Relaxed structures from a DFT study of these cases:
- solid C9H27B3N6 (SMILES CN(C)B1N(C)B(N(C)C)N(C)B(N(C)C)N1C); molecular crystal, 2 formula units per primitive cell
- gaseous C9H27B3N6 (SMILES CN(C)B1N(C)B(N(C)C)N(C)B(N(C)C)N1C); 2 formula units per primitive cell

They can include metastable forms, forms that only their symmetry keeps from distorting, and reference structures, such as a clean host or a free molecule. Many lattices were held, and may come from another functional.

The crystal (C9H27B3N6), relaxed in rev-vdW-DF2 with the lattice free:
{"group": "P-1", "cell": {"a": 8.825, "b": 9.963, "c": 10.061, "alpha": 119.13, "beta": 100.82, "gamma": 99.88}, "sites": [["B", "2i", 0.2309, 0.6836, 0.0138], ["B", "2i", 0.2507, 0.9771, 0.1638], ["B", "2i", 0.2612, 0.8334, 0.3102], ["C", "2i", 0.0946, 0.7983, 0.8674], ["C", "2i", 0.1533, 0.0713, 0.4062], ["C", "2i", 0.1584, 0.376, 0.8445], ["C", "2i", 0.21, 0.6795, 0.4459], ["C", "2i", 0.2477, 0.5291, 0.731], ["C", "2i", 0.3172, 0.1389, 0.0387], ["C", "2i", 0.33, 0.9693, 0.6142], ["C", "2i", 0.3493, 0.2833, 0.3252], ["C", "2i", 0.3758, 0.6021, 0.1899], ["H", "2i", 0.008, 0.6756, 0.7978], ["H", "2i", 0.0239, 0.8842, 0.9012], ["H", "2i", 0.0624, 0.2917, 0.7277], ["H", "2i", 0.067, 0.9975, 0.4292], ["H", "2i", 0.0831, 0.1189, 0.3461], ["H", "2i", 0.1068, 0.3823, 0.938], ["H", "2i", 0.1219, 0.6907, 0.5133], ["H", "2i", 0.1396, 0.4685, 0.6227], ["H", "2i", 0.147, 0.5788, 0.3214], ["H", "2i", 0.1541, 0.8123, 0.7856], ["H", "2i", 0.208, 0.153, 0.978], ["H", "2i", 0.2323, 0.9993, 0.6683], ["H", "2i", 0.2339, 0.1753, 0.524], ["H", "2i", 0.2511, 0.34, 0.3404], ["H", "2i", 0.2585, 0.322, 0.8449], ["H", "2i", 0.3025, 0.6517, 0.7601], ["H", "2i", 0.3025, 0.4875, 0.1684], ["H", "2i", 0.3084, 0.6479, 0.4998], ["H", "2i", 0.3358, 0.4614, 0.6979], ["H", "2i", 0.341, 0.0312, 0.9504], ["H", "2i", 0.3884, 0.2703, 0.4275], ["H", "2i", 0.3962, 0.0746, 0.6164], ["H", "2i", 0.4164, 0.9485, 0.6922], ["H", "2i", 0.4206, 0.2443, 0.0791], ["H", "2i", 0.4482, 0.5712, 0.107], ["H", "2i", 0.4522, 0.3678, 0.3301], ["H", "2i", 0.4597, 0.6702, 0.3136], ["N", "2i", 0.2062, 0.8222, 0.0107], ["N", "2i", 0.2099, 0.5345, 0.8674], ["N", "2i", 0.2375, 0.9706, 0.3038], ["N", "2i", 0.2687, 0.828, 0.4519], ["N", "2i", 0.28, 0.7009, 0.1691], ["N", "2i", 0.3017, 0.1274, 0.1751]]}

A free molecule (3 B, 9 C, 27 H and 6 N atoms), relaxed in rev-vdW-DF2:
45
pbc="F F F"
H -3.451 0.349 0.629
H -2.964 -1.26 0.056
H -3.032 0.114 -1.081
H 1.688 2.411 -2.161
H 2.571 2.019 -0.671
H 1.108 3.029 -0.602
H 2.715 -0.881 1.73
H 1.93 -2.467 1.877
H 1.312 -1.086 2.804
H -0.384 2.266 -2.956
H -0.734 3.896 -2.3
H -2.039 2.914 -3.018
H -3.488 2.721 -0.967
H -2.361 3.95 -0.333
H -2.627 2.445 0.579
H -2.504 -0.039 2.635
H -2.106 -1.196 3.928
H -3.271 -1.657 2.658
H -1.715 -3.619 2.391
H -0.392 -3.02 3.425
H -0.106 -3.341 1.687
H 4.148 -1.931 -0.316
H 3.323 -2.665 -1.714
H 2.528 -2.665 -0.126
H 3.24 -0.993 -3.098
H 2.37 0.518 -2.76
H 4.038 0.291 -2.155
B -0.677 1.118 -0.594
B -0.58 -0.829 1.018
B 1.387 -0.29 -0.433
N -1.345 0.092 0.191
N 0.739 0.963 -0.847
N 0.835 -0.965 0.75
N -1.41 2.242 -1.122
N -1.22 -1.599 2.057
N 2.514 -0.814 -1.134
C -2.765 -0.183 -0.055
C 1.563 2.154 -1.094
C 1.738 -1.38 1.832
C -1.12 2.86 -2.401
C -2.526 2.859 -0.432
C -2.329 -1.101 2.847
C -0.832 -2.95 2.41
C 3.16 -2.073 -0.796
C 3.068 -0.211 -2.337
